Relaxed structures from a DFT study of Sn on Ga's site at the threading mixed (a+c) dislocation in GaN (P63mc)

They can include metastable forms and reference structures, such as a clean host or a free molecule. Learned potentials proposed many of the starting structures, and made any amorphous part.

The defect in the dipole's cell (Ga335N336Sn, charge +1), relaxed in r2SCAN:
672
Lattice="19.2073 -19.3712 2.4399 18.9034 19.3712 -3.2153 0 0 10.3674" pbc="T T T"
N 16.95 11.997 -1.867
N 20.166 11.987 -1.752
N 23.338 11.998 -1.786
N 15.476 14.846 -1.815
N 21.709 9.218 -1.679
N 18.725 14.774 -1.66
Ga 13.668 10.169 -1.551
N 21.92 14.766 -1.636
Ga 28.048 7.446 -1.505
Ga 26.464 10.167 -1.367
N 20.629 17.538 -1.434
N 17.452 17.575 -1.447
Ga 16.875 10.125 -1.272
Ga 15.328 12.955 -1.319
Ga 24.921 7.421 -1.192
Ga 24.951 12.928 -1.181
Ga 26.623 4.713 -1.122
Ga 18.535 7.346 -1.135
Ga 20.075 10.156 -1.104
Ga 23.335 10.181 -1.133
Ga 18.558 12.913 -1.126
Ga 21.773 12.919 -1.084
Ga 21.757 7.347 -1.041
Ga 17.146 15.707 -1.003
Ga 20.33 4.593 -0.907
Ga 23.515 4.629 -0.93
Ga 20.356 15.681 -0.939
Ga 28.591 2.088 -0.791
Ga 25.464 1.902 -0.688
Ga 19.082 18.457 -0.716
Ga 35.335 0.982 -0.633
Ga 32.203 1.268 -0.619
Ga 19.141 1.81 -0.62
Ga 22.304 1.852 -0.626
Ga 30.314 -0.507 -0.486
N 32.564 4.785 -0.377
Ga 21.061 -0.937 -0.291
Ga 24.224 -0.898 -0.316
Ga 27.365 -0.814 -0.33
N 7.081 4.642 -0.281
Ga 12.852 0.536 -0.126
Ga 34.169 3.789 -0.119
N 10.356 4.575 -0.111
N 8.862 7.397 -0.063
Ga 26.215 -3.636 0.027
Ga 9.884 0.844 0.031
Ga 3.568 0.925 0.049
Ga 6.733 0.917 0.038
N 31.31 -4.389 0.117
N 10.522 10.209 0.099
Ga 29.49 -3.552 0.246
N 12.119 7.324 0.221
Ga 16.794 -3.804 0.317
Ga 5.444 3.699 0.262
Ga 8.654 3.666 0.331
N 29.553 4.798 0.268
N 13.722 4.406 0.407
N 27.98 7.47 0.434
N 13.718 10.183 0.421
Ga 7.21 6.47 0.454
Ga 11.927 3.573 0.56
Ga 10.426 6.413 0.641
N 15.326 7.285 0.592
N 26.408 10.185 0.575
N 15.371 12.971 0.648
Ga 31.268 -6.285 0.724
N 12.202 -4.772 0.724
Ga 31.19 4.077 0.713
N 24.893 7.418 0.75
N 16.911 10.125 0.692
Ga 15.399 -6.59 0.832
N 26.593 4.689 0.819
N 18.561 7.33 0.825
N 20.108 10.139 0.838
N 23.283 10.17 0.801
N 18.567 12.922 0.832
N 24.898 12.95 0.765
N 10.642 -7.437 0.882
N 17.125 4.503 0.927
Ga 29.61 6.603 0.884
N 21.759 7.371 0.899
Ga 12.076 9.206 0.866
N 21.749 12.932 0.866
N 33.482 -1.652 0.994
N 23.524 4.616 1.018
Ga 13.667 6.287 1.019
N 17.129 15.731 0.957
N 20.322 15.706 1.017
N 20.359 4.575 1.05
Ga 28.027 9.274 1.061
Ga 13.686 12.061 1.07
N 7.55 -7.386 1.236
Ga 13.847 -4.065 1.184
Ga 33.12 -3.531 1.24
N 28.646 2.007 1.159
Ga 15.264 9.175 1.189
N 19.042 18.496 1.237
Ga 12.278 -6.584 1.333
N 9.225 -4.664 1.265
N 35.356 1.033 1.326
N 32.235 1.345 1.32
N 19.17 1.774 1.338
N 22.335 1.828 1.33
N 25.498 1.869 1.269
Ga 26.51 6.529 1.318
Ga 24.895 9.246 1.348
Ga 16.923 11.988 1.35
N 30.295 -0.529 1.438
N 16.013 1.635 1.352
Ga 28.198 3.835 1.409
Ga 16.94 6.394 1.405
Ga 18.489 9.195 1.408
Ga 23.344 12.012 1.444
Ga 15.443 14.805 1.396
Ga 10.698 -9.239 1.5
N 6.16 -4.602 1.495
Ga 23.384 6.467 1.524
Ga 21.714 9.226 1.467
Ga 20.151 11.997 1.471
N 11.203 -1.985 1.562
N 24.248 -0.93 1.638
N 27.38 -0.858 1.619
Ga 15.594 3.507 1.582
Ga 20.173 6.437 1.551
Ga 18.697 14.757 1.561
Ga 21.901 14.759 1.594
N 8.059 -1.846 1.682
N 14.766 -1.367 1.704
N 17.906 -1.063 1.723
N 21.086 -0.971 1.665
Ga 35.14 -0.85 1.737
Ga 18.802 3.641 1.744
Ga 25.143 3.724 1.686
Ga 9.171 -6.501 1.779
Ga 10.834 -3.822 1.847
N 4.895 -1.829 1.758
N 12.834 0.568 1.804
Ga 21.997 3.687 1.772
N 34.142 3.87 1.815
Ga 17.428 17.542 1.778
Ga 20.601 17.521 1.793
N 23.037 -3.716 1.947
Ga 32.114 -0.577 1.881
N 19.877 -3.755 2.021
N 26.246 -3.676 1.989
N 3.594 0.945 2.003
N 6.758 0.942 1.992
N 9.899 0.884 1.982
Ga 27.161 1.028 1.991
Ga 30.358 1.474 2.027
N 23.07 -14.723 2.122
Ga 7.771 -3.702 2.133
Ga 17.669 0.822 2.104
Ga 20.808 0.901 2.081
Ga 23.974 0.942 2.05
Ga 33.848 2.017 2.124
N 19.9 -14.719 2.189
N 21.625 -6.49 2.189
N 24.819 -6.461 2.173
N 29.518 -3.562 2.194
Ga 14.656 0.573 2.249
N 5.47 3.721 2.22
N 21.631 -11.98 2.269
N 24.829 -11.968 2.252
N 23.27 -9.226 2.261
N 26.488 -9.197 2.32
N 28.059 -6.398 2.325
N 16.772 -3.886 2.253
Ga 4.631 -3.683 2.254
N 8.687 3.7 2.294
N 16.782 -14.653 2.383
N 18.474 -11.967 2.431
N 20.094 -9.248 2.359
N 18.474 -6.541 2.372
Ga 19.558 -1.891 2.44
Ga 22.721 -1.846 2.387
Ga 25.887 -1.795 2.384
Ga 29.055 -1.667 2.361
Ga 12.882 -1.404 2.405
Ga 9.709 -1 2.384
Ga 6.522 -0.926 2.449
N 7.233 6.489 2.414
Ga 19.607 -18.445 2.521
Ga 16.393 -2.04 2.532
Ga 3.347 -0.918 2.486
N 11.964 3.598 2.519
N 31.066 3.759 2.528
N 16.936 -9.257 2.618
N 10.464 6.431 2.607
Ga 21.476 -15.68 2.722
N 31.339 -6.289 2.702
Ga 21.495 -4.627 2.691
Ga 24.673 -4.587 2.67
Ga 11.566 1.699 2.715
Ga 8.387 1.82 2.725
Ga 2.045 1.851 2.73
Ga 5.213 1.854 2.709
Ga 18.337 -15.672 2.835
N 15.333 -11.935 2.751
Ga 23.239 -7.373 2.845
N 15.339 -6.561 2.77
Ga 27.931 -4.496 2.799
N 29.545 6.538 2.822
N 12.114 9.199 2.839
Ga 20.063 -12.917 2.94
Ga 23.223 -12.906 2.852
Ga 21.697 -10.154 2.937
Ga 24.875 -10.125 2.911
Ga 26.443 -7.327 2.901
Ga 18.39 -4.688 2.858
Ga 7.1 4.616 2.941
Ga 32.673 4.684 2.87
Ga 28.082 -10.112 3.036
N 13.786 -9.24 3.01
Ga 20.09 -7.412 2.951
N 13.728 -3.78 3.001
N 13.732 6.297 2.997
N 27.975 9.242 3.002
N 13.714 12.07 3.044
Ga 18.553 -10.162 3.117
Ga 29.676 -7.271 3.139
Ga 10.36 4.532 3.102
Ga 16.939 -12.883 3.177
N 12.201 -11.894 3.2
Ga 16.969 -7.441 3.234
N 33.112 -3.529 3.195
Ga 8.849 7.381 3.154
N 15.299 9.173 3.161
N 12.214 -6.527 3.272
Ga 15.319 -4.723 3.327
N 28.097 3.742 3.347
N 26.449 6.487 3.263
N 24.864 9.229 3.292
Ga 10.484 10.197 3.31
N 16.949 11.998 3.317
Ga 15.415 -10.143 3.446
N 10.637 -9.206 3.44
Ga 31.351 -4.418 3.351
N 16.973 6.378 3.372
Ga 12.075 7.3 3.43
N 18.509 9.192 3.368
N 21.709 9.216 3.443
N 20.165 11.999 3.428
N 23.339 12.01 3.392
N 15.475 14.847 3.369
N 15.534 3.518 3.521
Ga 29.702 4.742 3.512
N 20.168 6.417 3.508
N 23.348 6.439 3.474
N 18.724 14.776 3.523
N 21.92 14.766 3.549
Ga 13.831 -12.802 3.595
N 25.074 3.674 3.632
Ga 13.751 4.414 3.64
Ga 13.666 10.169 3.63
Ga 13.841 -7.445 3.669
N 9.105 -6.462 3.722
N 35.106 -0.811 3.689
N 18.762 3.614 3.703
N 21.946 3.651 3.727
Ga 28.049 7.447 3.677
N 20.629 17.539 3.75
N 17.452 17.576 3.736
N 10.736 -3.739 3.782
N 32.083 -0.563 3.816
Ga 15.285 7.289 3.802
Ga 26.469 10.167 3.812
Ga 12.269 -10.107 3.869
Ga 16.872 10.124 3.906
Ga 15.327 12.955 3.863
Ga 12.352 -4.727 3.969
N 20.754 0.855 4.034
N 23.909 0.891 4.006
N 27.09 0.971 3.951
N 30.291 1.359 3.965
Ga 18.535 7.344 4.045
Ga 24.922 7.419 3.988
Ga 20.082 10.15 3.99
Ga 23.326 10.175 3.961
Ga 24.951 12.928 3.997
Ga 10.712 -7.415 4.127
N 7.702 -3.657 4.078
N 17.621 0.781 4.053
N 33.84 2.097 4.073
Ga 17.075 4.547 4.139
Ga 26.624 4.711 4.06
Ga 21.757 7.352 4.054
Ga 18.558 12.914 4.052
Ga 21.773 12.919 4.096
N 4.579 -3.651 4.205
Ga 33.464 -1.722 4.215
N 14.618 0.545 4.182
Ga 23.516 4.628 4.248
Ga 17.146 15.708 4.179
Ga 20.355 15.681 4.243
N 22.669 -1.896 4.341
N 25.837 -1.85 4.338
N 28.978 -1.758 4.315
N 12.826 -1.329 4.341
N 9.649 -0.95 4.343
Ga 20.328 4.593 4.271
N 19.507 -1.944 4.395
N 3.297 -0.881 4.44
N 6.464 -0.883 4.405
Ga 28.592 2.087 4.393
N 19.63 -18.418 4.477
Ga 7.582 -7.382 4.477
Ga 9.257 -4.688 4.509
N 16.39 -2.119 4.483
Ga 25.464 1.902 4.494
Ga 19.082 18.458 4.467
N 21.446 -4.666 4.643
N 24.646 -4.62 4.629
Ga 35.336 0.981 4.55
Ga 32.203 1.268 4.565
Ga 15.989 1.704 4.576
Ga 19.14 1.809 4.562
Ga 22.303 1.852 4.556
N 21.494 -15.659 4.675
Ga 6.156 -4.612 4.73
Ga 30.315 -0.508 4.697
N 11.503 1.783 4.673
N 1.997 1.89 4.683
N 5.169 1.892 4.664
N 8.347 1.866 4.681
N 18.343 -15.64 4.784
N 23.233 -12.89 4.806
N 23.22 -7.388 4.799
N 18.314 -4.744 4.802
N 27.923 -4.546 4.77
Ga 11.151 -2.071 4.795
N 32.564 4.784 4.807
N 20.056 -12.9 4.889
N 21.684 -10.151 4.888
N 24.881 -10.122 4.869
N 20.046 -7.431 4.898
N 26.449 -7.343 4.865
Ga 8.029 -1.878 4.908
Ga 14.737 -1.288 4.941
Ga 17.885 -1.006 4.945
Ga 21.061 -0.937 4.892
Ga 24.223 -0.898 4.867
Ga 27.365 -0.814 4.854
N 7.081 4.642 4.903
N 28.109 -10.112 5.002
Ga 4.868 -1.847 4.986
N 16.91 -12.86 5.118
N 18.518 -10.161 5.062
N 29.715 -7.288 5.112
Ga 12.851 0.536 5.058
Ga 34.169 3.788 5.065
N 10.356 4.575 5.073
N 8.862 7.396 5.121
Ga 18.093 -17.502 5.239
N 16.901 -7.472 5.176
Ga 23.013 -3.684 5.175
Ga 26.215 -3.636 5.211
Ga 9.884 0.843 5.215
Ga 3.568 0.924 5.232
Ga 6.733 0.916 5.222
N 15.201 -4.814 5.264
N 31.31 -4.389 5.301
Ga 19.864 -3.717 5.254
N 10.521 10.209 5.282
Ga 19.953 -14.754 5.424
Ga 23.106 -14.75 5.351
N 15.358 -10.16 5.387
Ga 21.625 -6.465 5.422
Ga 24.801 -6.434 5.399
Ga 29.49 -3.552 5.429
Ga 5.444 3.698 5.446
N 12.118 7.324 5.404
N 13.763 -12.843 5.535
Ga 21.661 -11.99 5.502
Ga 24.838 -11.977 5.477
Ga 23.276 -9.216 5.491
Ga 26.473 -9.191 5.542
Ga 28.021 -6.378 5.544
Ga 16.794 -3.804 5.5
Ga 8.654 3.665 5.515
N 29.553 4.797 5.451
Ga 16.858 -14.705 5.623
Ga 20.121 -9.24 5.596
N 13.765 -7.48 5.609
Ga 18.497 -6.513 5.613
N 13.723 4.405 5.591
Ga 7.209 6.47 5.637
N 27.982 7.472 5.618
N 13.713 10.184 5.604
Ga 18.527 -11.986 5.67
Ga 11.927 3.572 5.743
N 12.204 -10.137 5.808
Ga 10.425 6.413 5.824
N 15.325 7.285 5.776
N 26.428 10.191 5.756
N 15.366 12.974 5.831
Ga 16.986 -9.268 5.859
Ga 31.268 -6.285 5.908
N 12.203 -4.771 5.907
Ga 31.191 4.076 5.897
N 24.89 7.42 5.938
N 16.894 10.13 5.873
N 23.359 10.216 5.928
N 24.911 12.962 5.947
Ga 15.402 -11.972 5.993
Ga 15.399 -6.589 6.015
N 26.593 4.688 6.002
N 18.564 7.333 6.013
N 21.76 7.281 6.03
Ga 12.072 9.206 6.05
N 20.031 10.185 5.966
N 18.554 12.936 6.014
N 10.643 -7.436 6.066
N 17.124 4.502 6.111
Ga 29.612 6.602 6.067
N 21.749 12.928 6.054
N 17.124 15.737 6.14
N 33.482 -1.652 6.178
N 20.355 4.558 6.234
N 23.528 4.599 6.201
Ga 13.666 6.286 6.203
Ga 28.041 9.274 6.245
N 20.321 15.707 6.2
Ga 13.847 -9.27 6.253
N 28.646 2.007 6.343
Ga 13.683 12.062 6.254
Ga 12.275 -11.934 6.443
N 7.552 -7.385 6.42
N 9.226 -4.664 6.449
Ga 13.847 -4.064 6.367
Ga 33.12 -3.53 6.423
Ga 15.251 9.175 6.373
N 19.041 18.497 6.421
Ga 12.28 -6.583 6.516
N 35.356 1.033 6.509
N 32.234 1.345 6.504
N 16.013 1.635 6.536
N 19.168 1.767 6.521
N 22.334 1.822 6.514
N 25.5 1.864 6.453
Ga 26.516 6.527 6.501
Ga 24.94 9.247 6.534
Ga 16.914 11.993 6.535
N 30.295 -0.529 6.622
Ga 28.199 3.834 6.592
Ga 16.935 6.392 6.588
Ga 18.444 9.195 6.596
Sn 21.714 9.23 6.634
Ga 23.365 12.049 6.636
Ga 15.439 14.807 6.58
Ga 10.701 -9.239 6.681
N 6.16 -4.601 6.678
N 11.203 -1.984 6.745
Ga 20.152 6.399 6.745
Ga 23.408 6.433 6.718
Ga 20.129 12.037 6.662
Ga 18.69 14.769 6.746
N 21.085 -0.974 6.849
N 24.248 -0.932 6.822
N 27.38 -0.859 6.803
Ga 15.591 3.506 6.764
Ga 21.901 14.766 6.778
N 4.895 -1.829 6.941
N 8.059 -1.846 6.865
N 14.766 -1.367 6.888
N 17.905 -1.066 6.907
Ga 35.14 -0.849 6.921
Ga 18.796 3.63 6.93
Ga 25.149 3.715 6.872
Ga 9.172 -6.5 6.961
Ga 10.834 -3.822 7.03
N 12.834 0.568 6.987
Ga 21.997 3.678 6.959
N 34.142 3.87 6.998
Ga 17.426 17.546 6.962
Ga 20.6 17.523 6.977
N 23.037 -3.717 7.131
Ga 32.114 -0.577 7.064
N 18.045 -17.454 7.193
N 19.877 -3.756 7.205
N 26.246 -3.677 7.173
N 3.594 0.945 7.187
N 6.758 0.942 7.176
N 9.899 0.884 7.166
Ga 23.974 0.939 7.235
Ga 27.162 1.026 7.175
Ga 30.358 1.473 7.211
N 23.07 -14.724 7.305
Ga 7.772 -3.701 7.315
Ga 17.667 0.818 7.288
Ga 20.807 0.897 7.265
Ga 33.848 2.018 7.308
N 19.9 -14.719 7.373
N 24.829 -11.968 7.435
N 23.27 -9.226 7.445
N 21.625 -6.491 7.373
N 24.819 -6.461 7.357
N 16.772 -3.887 7.437
Ga 4.631 -3.683 7.436
N 29.518 -3.563 7.378
Ga 14.655 0.573 7.433
N 5.47 3.721 7.403
N 21.631 -11.98 7.453
N 20.094 -9.248 7.542
N 26.487 -9.197 7.504
N 28.058 -6.399 7.509
Ga 29.056 -1.667 7.545
N 8.687 3.7 7.478
N 16.782 -14.653 7.566
N 18.474 -11.968 7.614
N 18.474 -6.542 7.555
Ga 19.557 -1.893 7.624
Ga 22.721 -1.848 7.571
Ga 25.887 -1.796 7.568
Ga 12.882 -1.404 7.589
Ga 9.709 -1 7.568
Ga 6.522 -0.926 7.633
N 7.233 6.489 7.597
Ga 19.607 -18.446 7.705
Ga 16.392 -2.042 7.716
Ga 3.346 -0.918 7.67
N 11.964 3.598 7.702
N 31.065 3.759 7.712
N 16.937 -9.257 7.801
N 10.464 6.431 7.791
Ga 21.476 -15.681 7.905
N 15.333 -11.935 7.935
N 31.337 -6.289 7.886
Ga 21.495 -4.627 7.874
Ga 24.673 -4.587 7.853
Ga 11.566 1.699 7.899
Ga 8.387 1.82 7.908
Ga 2.045 1.851 7.913
Ga 5.213 1.854 7.893
Ga 18.337 -15.672 8.019
Ga 23.223 -12.906 8.035
Ga 23.239 -7.373 8.028
N 15.34 -6.561 7.953
Ga 18.39 -4.688 8.042
Ga 27.931 -4.497 7.983
N 29.544 6.538 8.006
N 12.115 9.199 8.023
Ga 20.063 -12.917 8.124
Ga 21.698 -10.154 8.121
Ga 24.874 -10.125 8.095
Ga 20.09 -7.412 8.134
Ga 26.443 -7.327 8.085
Ga 7.1 4.616 8.125
Ga 32.672 4.685 8.054
Ga 28.081 -10.113 8.22
N 13.788 -9.239 8.193
N 13.729 -3.779 8.185
N 13.733 6.298 8.181
N 27.97 9.242 8.186
N 13.714 12.069 8.228
Ga 18.553 -10.163 8.301
Ga 29.675 -7.271 8.322
Ga 10.36 4.532 8.285
Ga 8.849 7.381 8.338
N 15.302 9.173 8.345
Ga 16.939 -12.883 8.36
N 12.202 -11.894 8.384
Ga 16.969 -7.442 8.417
N 33.109 -3.527 8.378
N 26.446 6.489 8.444
N 12.216 -6.526 8.455
Ga 15.319 -4.723 8.511
Ga 31.349 -4.417 8.534
N 28.096 3.743 8.53
N 24.848 9.235 8.477
Ga 10.485 10.197 8.495
Ga 15.416 -10.144 8.63
N 10.644 -9.204 8.622
N 16.975 6.38 8.554
Ga 12.075 7.3 8.614
N 18.521 9.198 8.554
N 15.535 3.519 8.704
Ga 29.702 4.742 8.696
N 20.178 6.425 8.697
N 23.338 6.446 8.663
Ga 13.832 -12.803 8.779
N 25.073 3.675 8.817
Ga 13.752 4.415 8.824
Ga 13.843 -7.445 8.852
N 9.111 -6.459 8.904
N 35.105 -0.808 8.873
N 18.762 3.615 8.887
N 21.947 3.651 8.911
N 10.738 -3.738 8.966
N 32.082 -0.562 9
Ga 15.286 7.289 8.987
Ga 12.273 -10.108 9.052
N 27.089 0.971 9.135
N 30.29 1.36 9.149
Ga 12.354 -4.726 9.153
N 17.622 0.781 9.238
N 20.754 0.855 9.218
N 23.909 0.892 9.19
Ga 10.716 -7.413 9.31
N 7.706 -3.653 9.261
N 33.84 2.098 9.257
Ga 17.075 4.549 9.324
N 4.58 -3.65 9.388
Ga 33.463 -1.721 9.399
N 14.618 0.546 9.366
N 22.67 -1.896 9.525
N 25.837 -1.85 9.522
N 28.978 -1.758 9.499
N 12.827 -1.328 9.525
N 9.65 -0.949 9.527
N 19.507 -1.944 9.579
N 3.296 -0.88 9.624
N 6.464 -0.882 9.589
N 19.63 -18.417 9.66
Ga 7.592 -7.376 9.662
Ga 9.26 -4.685 9.693
N 16.39 -2.118 9.667
N 21.446 -4.666 9.826
N 24.646 -4.621 9.813
Ga 15.989 1.705 9.76
N 5.169 1.892 9.848
N 21.494 -15.658 9.859
Ga 6.162 -4.603 9.915
N 11.504 1.783 9.857
N 1.997 1.89 9.867
N 8.347 1.867 9.865
N 18.342 -15.64 9.968
N 23.233 -12.89 9.989
N 23.22 -7.388 9.983
N 26.449 -7.343 10.049
N 18.314 -4.744 9.986
N 27.923 -4.546 9.953
Ga 11.152 -2.07 9.979
N 20.056 -12.9 10.073
N 21.683 -10.151 10.072
N 24.882 -10.122 10.053
N 20.046 -7.431 10.081
Ga 8.03 -1.875 10.092
Ga 14.737 -1.287 10.125
Ga 17.885 -1.006 10.129
N 18.518 -10.161 10.245
N 28.109 -10.112 10.186
Ga 4.867 -1.845 10.17
N 16.909 -12.86 10.301
N 29.715 -7.288 10.296
Ga 18.093 -17.502 10.423
N 16.9 -7.472 10.36
N 15.201 -4.815 10.448
Ga 19.863 -3.717 10.438
Ga 23.013 -3.684 10.358
Ga 23.106 -14.749 10.535
Ga 19.953 -14.754 10.607
N 15.357 -10.16 10.571
Ga 21.624 -6.465 10.606
Ga 24.801 -6.434 10.583
N 13.762 -12.843 10.718
Ga 21.661 -11.99 10.686
Ga 24.838 -11.977 10.661
Ga 23.276 -9.216 10.674
Ga 26.473 -9.191 10.726
Ga 28.021 -6.378 10.727
Ga 16.858 -14.705 10.807
Ga 20.12 -9.24 10.779
N 13.764 -7.48 10.793
Ga 18.497 -6.514 10.796
Ga 18.527 -11.986 10.854
N 12.202 -10.137 10.992
Ga 16.985 -9.268 11.043
Ga 15.401 -11.973 11.177
Ga 13.846 -9.27 11.438
Ga 12.274 -11.934 11.627
N 18.044 -17.453 12.376
